Relaxed crystal structures

BaThS6 (Pm-3), relaxed in r2SCAN:
{"group": "Pm-3", "cell": {"a": 5.642}, "sites": [["Ba", "1a", 0, 0, 0], ["Th", "1b", 0.5, 0.5, 0.5], ["S", "6f", 0.3162, 0, 0.5]]}

BaThS6 (Pm-3), relaxed in HSE06:
{"group": "Pm-3", "cell": {"a": 5.615}, "sites": [["Ba", "1a", 0, 0, 0], ["Th", "1b", 0.5, 0.5, 0.5], ["S", "6f", 0.3161, 0, 0.5]]}

Ba2Cu6S5 (P-4m2), relaxed in r2SCAN:
{"group": "P-4m2", "cell": {"a": 6.786, "c": 5.914}, "sites": [["Ba", "2g", 0, 0.5, 0.2254], ["Cu", "4j", 0.2678, 0, 0.2938], ["Cu", "1b", 0.5, 0.5, 0], ["Cu", "1c", 0.5, 0.5, 0.5], ["S", "1d", 0, 0, 0.5], ["S", "4k", 0.2394, 0.5, 0.7555]]}

BaTh2S5 (I4/mcm), relaxed in r2SCAN:
{"group": "I4/mcm", "cell": {"a": 7.799, "c": 13.611}, "sites": [["Ba", "4a", 0, 0, 0.25], ["Th", "8h", 0.1622, 0.6622, 0], ["S", "4c", 0, 0, 0], ["S", "16l", 0.1477, 0.6477, 0.37]]}

BaThS5 (Pmmm), relaxed in r2SCAN:
{"group": "Pmmm", "cell": {"a": 5.644, "b": 5.537, "c": 5.604}, "sites": [["Ba", "1a", 0, 0, 0], ["Th", "1h", 0.5, 0.5, 0.5], ["S", "1f", 0.5, 0.5, 0], ["S", "2j", 0.3157, 0, 0.5], ["S", "2r", 0, 0.5, 0.3149]]}

BaCuTh2S5 (I4/mcm), relaxed in r2SCAN:
{"group": "I4/mcm", "cell": {"a": 7.848, "c": 13.466}, "sites": [["Ba", "4a", 0, 0, 0.25], ["Cu", "4b", 0, 0.5, 0.25], ["Th", "8h", 0.1575, 0.6575, 0], ["S", "4c", 0, 0, 0], ["S", "16l", 0.1488, 0.6488, 0.3676]]}

Ba2Cu4Th3S10 (Fmm2), relaxed in r2SCAN:
{"group": "Fmm2", "cell": {"a": 11.306, "b": 13.686, "c": 10.693}, "sites": [["Ba", "8b", 0.25, 0.25, 0.25], ["Cu", "8c", 0, 0.2556, -0.0144], ["Cu", "8c", 0, 0.1126, 0.1412], ["Th", "4a", 0, 0, 0.8565], ["Th", "8d", 0.335, 0, -0.0014], ["S", "8d", 0.2654, 0, 0.255], ["S", "16e", 0.1507, 0.1378, 0.001], ["S", "8c", 0, 0.3708, 0.1464], ["S", "8c", 0, 0.123, 0.3455]]}
